Relaxed structures from a DFT study of these cases:
- HfI4 adsorbed on a full inhibitor layer of butanethiol (bound by BuSH + OH* → C4H9S* + H2O; 3.3 per nm²) on amorphous HfO2 with 6.7 OH per nm²
- the reaction [C4H9S]* + HfI4 → I* + [C4H9S]HfI3 at a full inhibitor layer of butanethiol (bound by BuSH + OH* → C4H9S* + H2O; 3.3 per nm²) on amorphous HfO2 with 6.7 OH per nm²
- the reaction O-H* + HfI4 → O-HfI3* + HI at a full inhibitor layer of butanethiol (bound by BuSH + OH* → C4H9S* + H2O; 3.3 per nm²) on amorphous HfO2 with 6.7 OH per nm²
- HfI4 adsorbed on a full inhibitor layer of butanethiol (bound by BuSH + OH* → C4H9S* + H2O; 3.3 per nm²), less one molecule per cell, on amorphous HfO2 with 6.7 OH per nm²
- the reaction [C4H9S]* + HfI4 → I* + [C4H9S]HfI3 at a full inhibitor layer of butanethiol (bound by BuSH + OH* → C4H9S* + H2O; 3.3 per nm²), less one molecule per cell, on amorphous HfO2 with 6.7 OH per nm²
- the reaction O-H* + HfI4 → O-HfI3* + HI at a full inhibitor layer of butanethiol (bound by BuSH + OH* → C4H9S* + H2O; 3.3 per nm²), less one molecule per cell, on amorphous HfO2 with 6.7 OH per nm²

They can include metastable forms and reference structures, such as a clean host or a free molecule. Learned potentials proposed many of the starting structures, and made any amorphous part.

A slab (C12H37Hf29I3O60S3), relaxed in r2SCAN+rVV10 with the first 49 atoms held:
144
Lattice="11.0452 0 0 -0.3012 10.8186 0 0 0 30" pbc="T T F"
H 3.936 6.808 6
O 4.147 7.473 6.655
H 0.503 1.544 7.021
H 2.618 3.776 7.005
O 1.034 0.885 7.479
O 1.971 3.436 7.627
H 6.892 8.544 7.691
O 1.544 9.102 7.87
O 9.528 8.735 8.066
Hf 3.057 7.979 8.209
H 4.377 10.627 8.22
O 2.018 6.307 8.3
O 4.565 9.685 8.312
O 6.901 8.257 8.61
Hf -0.088 9.996 8.559
O 10.165 4.413 8.75
Hf 2.333 1.742 8.914
O 4.261 1.958 8.916
Hf 1.026 4.792 8.981
H 6.879 6.044 8.958
O 9.872 0.572 9.287
O 6.962 5.309 9.578
O 7.571 2.533 9.751
Hf 8.725 8.243 9.782
O 1.72 0.124 9.932
Hf 5.617 9.168 10.042
O 1.548 3.061 10.13
Hf 8.717 4.309 10.109
O 3.958 7.954 10.117
Hf 5.618 2.347 10.356
O 9.403 6.454 10.389
O 10.53 9.066 10.431
O 5.564 0.263 10.567
Hf 8.797 1.012 10.78
O 7.66 9.826 10.836
O 0.983 5.385 10.872
O 5.046 4.194 10.951
O 6.887 7.56 10.973
O 9.74 2.813 11.216
Hf 6.206 5.764 11.69
O 1.466 8.172 11.661
Hf 0.733 10.249 11.7
Hf -0.152 6.857 11.828
Hf 0.517 3.438 11.92
O 7.726 4.499 11.956
O 4.279 2.079 12.061
O 6.846 1.814 12.203
Hf 3.387 7.977 12.179
O 5.192 9.052 12.168
O 9.98 0.192 12.258
O 1.015 1.503 12.368
O 4.182 6.152 12.359
O 10.277 5.04 12.607
O 2.803 10.183 12.594
Hf 5.144 0.318 12.687
Hf 7.377 8.706 12.737
Hf 4.032 3.967 12.803
O 9.399 8.12 12.808
O 2.039 4.124 13.167
O 6.809 6.867 13.404
O 6.679 10.441 13.517
Hf 7.392 3.173 13.585
O 5.784 4.373 13.608
O 0.438 9.905 13.724
O 0.392 6.852 13.919
Hf 10.787 1.075 14
O -0.037 3.154 14.235
O 8.849 1.784 14.291
O 3.029 8.074 14.276
O 3.785 2.771 14.538
O 4.425 0.137 14.643
Hf 10.26 5.137 14.59
O 8.261 4.741 14.819
Hf 10.138 8.601 14.755
Hf 2.235 10.082 14.757
O 7.877 8.699 14.932
O 6.447 1.856 14.956
Hf 7.902 0.222 15.148
O 1.565 1.205 15.1
Hf 1.915 3.35 15.101
H 4.814 7.252 15.123
O 3.273 5.228 15.31
Hf 7.466 6.647 15.286
Hf 1.885 6.821 15.421
O 9.589 10.521 15.351
O 9.498 6.829 15.606
O 0.798 5.019 15.847
O 5.397 6.863 15.8
O 0.922 8.602 15.851
Hf 4.669 1.715 15.959
O 5.517 3.545 16.719
H 6.477 3.536 16.662
O 3.053 3.045 16.934
Hf 4.454 5.308 16.92
H 8.181 3.982 17.071
O 2.937 6.858 17.237
S 3.105 10.531 17.234
S 6.839 0.656 17.384
H 10.396 3.148 17.637
H 1.376 0.935 17.701
H 2.704 2.899 17.82
S 7.004 5.972 17.761
H 9.918 5.6 17.882
H 2.953 7.564 17.893
C 8.07 4.505 18.027
H 0.931 10.032 18.016
C 1.877 0.083 18.169
H 6.827 9.261 18.309
H 1.19 4.624 18.494
C 9.449 4.862 18.542
C 10.323 3.615 18.631
H 7.553 3.845 18.724
C 6.73 10.261 18.737
O 4.099 4.93 18.906
H 8.826 10.656 18.976
C 0.659 3.945 19.166
H 9.832 2.875 19.274
H 1.264 3.046 19.319
H 5.799 10.291 19.304
H 9.363 5.328 19.529
C 7.925 10.644 19.601
C 2.136 0.301 19.65
H 2.677 1.243 19.813
H 9.441 8.325 19.754
H 7.775 7.774 19.88
H 8.08 0.852 19.952
H 2.497 10.329 20.016
H 0.188 1.094 20.141
H 0.586 4.434 20.138
H 0.012 10.169 20.242
C 8.565 8.306 20.41
C 0.847 0.281 20.465
Hf 4.529 5.345 20.658
I 4.306 8.035 20.829
C 8.144 9.718 20.796
H 8.821 7.715 21.292
H 7.232 9.681 21.401
H 8.912 10.167 21.433
I 6.911 4.375 21.523
C 1.106 0.377 21.961
H 1.636 1.298 22.208
I 2.733 4.254 22.346
H 1.417 10.358 22.302
H 0.175 0.365 22.531

A slab (C12H38Hf28O60S3), relaxed in r2SCAN+rVV10 with the first 49 atoms held:
141
Lattice="11.0452 0 0 -0.3012 10.8186 0 0 0 30" pbc="T T F"
H 3.936 6.808 6
O 4.147 7.473 6.655
H 0.503 1.544 7.021
H 2.618 3.776 7.005
O 1.034 0.885 7.479
O 1.971 3.436 7.627
H 6.892 8.544 7.691
O 1.544 9.102 7.87
O 9.528 8.735 8.066
Hf 3.057 7.979 8.209
H 4.377 10.627 8.22
O 2.018 6.307 8.3
O 4.565 9.685 8.312
O 6.901 8.257 8.61
Hf -0.088 9.996 8.559
O 10.165 4.413 8.75
Hf 2.333 1.742 8.914
O 4.261 1.958 8.916
Hf 1.026 4.792 8.981
H 6.879 6.044 8.958
O 9.872 0.572 9.287
O 6.962 5.309 9.578
O 7.571 2.533 9.751
Hf 8.725 8.243 9.782
O 1.72 0.124 9.932
Hf 5.617 9.168 10.042
O 1.548 3.061 10.13
Hf 8.717 4.309 10.109
O 3.958 7.954 10.117
Hf 5.618 2.347 10.356
O 9.403 6.454 10.389
O 10.53 9.066 10.431
O 5.564 0.263 10.567
Hf 8.797 1.012 10.78
O 7.66 9.826 10.836
O 0.983 5.385 10.872
O 5.046 4.194 10.951
O 6.887 7.56 10.973
O 9.74 2.813 11.216
Hf 6.206 5.764 11.69
O 1.466 8.172 11.661
Hf 0.733 10.249 11.7
Hf -0.152 6.857 11.828
Hf 0.517 3.438 11.92
O 7.726 4.499 11.956
O 4.279 2.079 12.061
O 6.846 1.814 12.203
Hf 3.387 7.977 12.179
O 5.192 9.052 12.168
O 9.968 0.191 12.261
O 1.006 1.501 12.36
O 4.179 6.15 12.359
O 10.276 5.03 12.607
O 2.802 10.187 12.591
Hf 5.131 0.316 12.683
Hf 7.375 8.714 12.737
Hf 4.023 3.961 12.802
O 9.394 8.12 12.795
O 2.038 4.134 13.186
O 6.823 6.867 13.4
O 6.661 10.449 13.539
Hf 7.384 3.182 13.592
O 5.775 4.385 13.614
O 0.425 9.9 13.71
O 0.393 6.847 13.901
Hf 10.777 1.073 13.994
O 8.839 1.795 14.287
O -0.03 3.142 14.262
O 3.042 8.068 14.262
O 3.785 2.764 14.53
O 4.423 0.15 14.648
Hf 10.275 5.126 14.588
Hf 10.13 8.612 14.736
Hf 2.225 10.085 14.742
O 8.272 4.738 14.829
O 7.892 8.706 14.916
O 6.462 1.922 15.035
O 1.571 1.165 15.066
Hf 1.929 3.319 15.144
Hf 7.877 0.253 15.156
H 4.89 7.5 15.183
Hf 7.496 6.659 15.275
O 3.292 5.204 15.426
Hf 1.89 6.822 15.404
O 9.575 10.534 15.352
O 9.516 6.835 15.597
O 0.818 5.031 15.842
O 5.477 7.066 15.828
O 0.912 8.593 15.813
Hf 4.628 1.712 15.994
H 6.322 3.594 16.564
O 5.383 3.593 16.783
Hf 4.504 5.516 16.938
O 2.875 2.707 16.952
H 8.089 3.86 17.248
O 3.016 7.089 17.152
S 3.079 10.435 17.229
S 6.759 0.482 17.427
H 1.158 0.477 17.479
H 3.099 7.984 17.522
H 10.42 3.16 17.579
H 5.594 9.07 17.649
H 3.022 3.328 17.692
H 9.881 5.596 17.741
S 7.049 5.982 17.768
C 8.075 4.504 18.133
H 0.877 8.819 18.069
C 1.861 0.019 18.179
H 7.241 9.195 18.284
C 6.261 9.679 18.262
C 10.438 3.678 18.549
C 9.506 4.888 18.486
O 3.7 4.844 18.64
H 0.416 4.042 18.675
H 10.009 10.386 18.655
C 0.958 9.6 18.827
H 2.135 0.776 18.917
H 7.584 3.957 18.938
H 9.757 7.926 18.91
H 4.192 4.387 19.324
H 9.516 5.414 19.446
C 10.611 9.855 19.403
H 9.139 2.191 19.476
H 4.627 7.979 19.648
H 1.625 9.222 19.611
H 4.8 10.464 19.614
H 10.855 1.915 19.733
C 10.093 2.691 19.656
C 5.7 9.842 19.663
C 9.909 8.559 19.789
H 8.93 8.746 20.237
H 6.238 7.86 20.323
C 5.349 8.498 20.293
H 6.423 10.377 20.289
H 10.676 10.52 20.271
H 10.502 7.986 20.507
H 10.033 3.2 20.622
C 4.763 8.652 21.689
H 3.861 9.269 21.667
H 4.494 7.686 22.12
H 5.475 9.133 22.363

A slab (C12H38Hf29I4O60S3), relaxed in r2SCAN+rVV10 with the first 49 atoms held:
146
Lattice="11.0452 0 0 -0.3012 10.8186 0 0 0 30" pbc="T T F"
H 3.936 6.808 6
O 4.147 7.473 6.655
H 0.503 1.544 7.021
H 2.618 3.776 7.005
O 1.034 0.885 7.479
O 1.971 3.436 7.627
H 6.892 8.544 7.691
O 1.544 9.102 7.87
O 9.528 8.735 8.066
Hf 3.057 7.979 8.209
H 4.377 10.627 8.22
O 2.018 6.307 8.3
O 4.565 9.685 8.312
O 6.901 8.257 8.61
Hf -0.088 9.996 8.559
O 10.165 4.413 8.75
Hf 2.333 1.742 8.914
O 4.261 1.958 8.916
Hf 1.026 4.792 8.981
H 6.879 6.044 8.958
O 9.872 0.572 9.287
O 6.962 5.309 9.578
O 7.571 2.533 9.751
Hf 8.725 8.243 9.782
O 1.72 0.124 9.932
Hf 5.617 9.168 10.042
O 1.548 3.061 10.13
Hf 8.717 4.309 10.109
O 3.958 7.954 10.117
Hf 5.618 2.347 10.356
O 9.403 6.454 10.389
O 10.53 9.066 10.431
O 5.564 0.263 10.567
Hf 8.797 1.012 10.78
O 7.66 9.826 10.836
O 0.983 5.385 10.872
O 5.046 4.194 10.951
O 6.887 7.56 10.973
O 9.74 2.813 11.216
Hf 6.206 5.764 11.69
O 1.466 8.172 11.661
Hf 0.733 10.249 11.7
Hf -0.152 6.857 11.828
Hf 0.517 3.438 11.92
O 7.726 4.499 11.956
O 4.279 2.079 12.061
O 6.846 1.814 12.203
Hf 3.387 7.977 12.179
O 5.192 9.052 12.168
O 9.958 0.19 12.264
O 1.003 1.496 12.357
O 4.18 6.153 12.363
O 10.275 5.032 12.595
O 2.796 10.175 12.595
Hf 5.147 0.326 12.692
Hf 7.383 8.717 12.738
Hf 4.013 3.966 12.792
O 9.392 8.12 12.801
O 2.031 4.157 13.197
O 6.839 6.863 13.402
Hf 7.359 3.183 13.6
O 5.767 4.4 13.59
O 6.672 10.444 13.556
O 0.412 9.888 13.71
O 0.379 6.848 13.907
Hf 10.763 1.061 13.991
O -0.043 3.129 14.229
O 8.819 1.783 14.312
O 3.036 8.05 14.27
O 3.771 2.821 14.539
O 4.394 0.177 14.632
Hf 10.272 5.118 14.573
Hf 2.22 10.074 14.742
O 8.271 4.743 14.793
Hf 10.128 8.604 14.755
O 7.884 8.683 14.933
O 6.402 1.898 14.956
O 1.561 1.15 15.051
Hf 1.906 3.296 15.145
H 4.908 7.316 15.076
Hf 7.869 0.257 15.185
Hf 7.498 6.639 15.263
Hf 1.868 6.814 15.408
O 9.555 10.527 15.355
O 3.32 5.283 15.539
O 9.511 6.815 15.598
O 0.82 5.004 15.809
O 5.479 6.999 15.8
O 0.904 8.6 15.833
Hf 4.615 1.73 15.985
O 5.209 3.699 16.814
O 2.793 2.598 16.932
H 8.106 3.679 16.905
H 10.394 2.75 17.091
Hf 4.486 5.672 17.067
S 3.241 10.33 17.185
H 6.021 3.527 17.305
O 2.779 6.963 17.279
S 6.749 0.914 17.404
H 10.053 5.197 17.582
H 2.957 3.116 17.735
S 7.217 5.704 17.811
H 0.932 10.384 17.821
C 8.19 4.159 17.882
H 2.693 7.729 17.856
C 10.481 3.145 18.116
C 9.646 4.42 18.235
H 0.488 3.411 18.257
C 1.858 10.623 18.35
H 4.788 8.198 18.38
O 5.135 7.306 18.531
H 2.153 0.873 18.572
H 7.712 3.53 18.634
H 10.699 1.165 18.97
H 9.045 1.761 18.976
H 5.839 10.01 18.981
C 6.542 0.202 19.065
C 10.087 2.058 19.106
H 9.704 4.811 19.255
H 4.617 1.077 19.433
H 1.928 8.728 19.395
H 7.53 0.133 19.518
C 1.984 9.802 19.623
I 3.686 4.616 19.698
H 5.963 2.138 19.814
C 5.621 1.099 19.876
H 10.212 2.403 20.134
Hf 6.189 6.6 20.143
H -0.09 9.986 20.144
H 2.967 9.968 20.082
I 8.335 8.27 20.356
C 0.883 10.141 20.623
H 1.239 0.389 20.866
C 5.556 0.671 21.337
I 7.314 4.424 21.414
H 5.081 10.411 21.389
H 3.489 1.233 21.664
H 0.917 8.244 21.673
H 6.533 0.843 21.802
C 0.967 9.313 21.896
C 4.472 1.402 22.114
H 4.65 2.479 22.122
I 4.687 7.627 22.157
H 1.908 9.497 22.42
H 0.149 9.55 22.577
H 4.429 1.059 23.148

A slab (C8H29Hf28IO60S2), relaxed in r2SCAN+rVV10 with the first 49 atoms held:
128
Lattice="11.0452 0 0 -0.3012 10.8186 0 0 0 30" pbc="T T F"
H 3.936 6.808 6
O 4.147 7.473 6.655
H 0.503 1.544 7.021
H 2.618 3.776 7.005
O 1.034 0.885 7.479
O 1.971 3.436 7.627
H 6.892 8.544 7.691
O 1.544 9.102 7.87
O 9.528 8.735 8.066
Hf 3.057 7.979 8.209
H 4.377 10.627 8.22
O 2.018 6.307 8.3
O 4.565 9.685 8.312
O 6.901 8.257 8.61
Hf -0.088 9.996 8.559
O 10.165 4.413 8.75
Hf 2.333 1.742 8.914
O 4.261 1.958 8.916
Hf 1.026 4.792 8.981
H 6.879 6.044 8.958
O 9.872 0.572 9.287
O 6.962 5.309 9.578
O 7.571 2.533 9.751
Hf 8.725 8.243 9.782
O 1.72 0.124 9.932
Hf 5.617 9.168 10.042
O 1.548 3.061 10.13
Hf 8.717 4.309 10.109
O 3.958 7.954 10.117
Hf 5.618 2.347 10.356
O 9.403 6.454 10.389
O 10.53 9.066 10.431
O 5.564 0.263 10.567
Hf 8.797 1.012 10.78
O 7.66 9.826 10.836
O 0.983 5.385 10.872
O 5.046 4.194 10.951
O 6.887 7.56 10.973
O 9.74 2.813 11.216
Hf 6.206 5.764 11.69
O 1.466 8.172 11.661
Hf 0.733 10.249 11.7
Hf -0.152 6.857 11.828
Hf 0.517 3.438 11.92
O 7.726 4.499 11.956
O 4.279 2.079 12.061
O 6.846 1.814 12.203
Hf 3.387 7.977 12.179
O 5.192 9.052 12.168
O 9.973 0.189 12.256
O 1.008 1.503 12.359
O 4.185 6.155 12.366
O 10.281 5.034 12.614
O 2.803 10.186 12.591
Hf 5.132 0.317 12.684
Hf 7.381 8.715 12.735
Hf 4.027 3.96 12.804
O 9.4 8.125 12.798
O 2.041 4.139 13.187
O 6.862 6.853 13.385
O 6.661 10.447 13.534
Hf 7.388 3.183 13.591
O 5.778 4.394 13.615
O 0.426 9.896 13.715
O 0.381 6.853 13.917
Hf 10.778 1.071 13.991
O 8.843 1.793 14.275
O -0.026 3.144 14.26
O 3.033 8.066 14.262
O 3.785 2.771 14.532
O 4.42 0.163 14.645
Hf 10.272 5.126 14.598
Hf 10.124 8.605 14.745
Hf 2.225 10.095 14.749
O 8.277 4.729 14.829
O 7.887 8.703 14.918
O 6.464 1.925 15.022
H 4.798 7.514 15.017
Hf 7.881 0.253 15.15
O 1.571 1.169 15.06
Hf 1.932 3.321 15.14
Hf 7.471 6.648 15.271
O 9.575 10.532 15.347
O 3.314 5.232 15.424
Hf 1.88 6.831 15.417
O 9.489 6.829 15.625
O 5.406 7.132 15.675
O 0.826 5.028 15.845
O 0.91 8.595 15.829
Hf 4.648 1.721 15.997
H 6.328 3.644 16.565
O 5.379 3.647 16.739
Hf 4.593 5.613 16.845
O 2.896 2.715 16.932
O 6.758 5.925 17.144
O 3.041 7.084 17.151
S 3.092 10.453 17.231
S 6.774 0.511 17.41
H 1.207 0.573 17.461
H 3.098 7.948 17.59
H 5.63 9.097 17.67
H 2.967 3.162 17.79
H 7.255 5.378 17.759
H 0.827 8.921 18.138
C 1.889 0.104 18.173
H 7.297 9.245 18.258
C 6.309 9.715 18.261
H 9.989 10.497 18.554
H 2.19 0.864 18.896
C 0.927 9.737 18.857
H 9.744 8.107 19.271
C 10.586 10.101 19.384
I 3.963 4.912 19.549
H 4.813 7.968 19.699
H 1.56 9.374 19.676
C 5.791 9.878 19.678
H 4.864 10.459 19.652
C 9.872 8.908 20.006
H 10.968 0.093 20.117
H 6.448 7.927 20.32
C 5.526 8.522 20.32
H 6.51 10.453 20.27
H 8.884 9.182 20.381
H 10.443 8.496 20.841
C 4.979 8.632 21.734
H 4.044 9.197 21.745
H 4.779 7.647 22.156
H 5.684 9.146 22.392
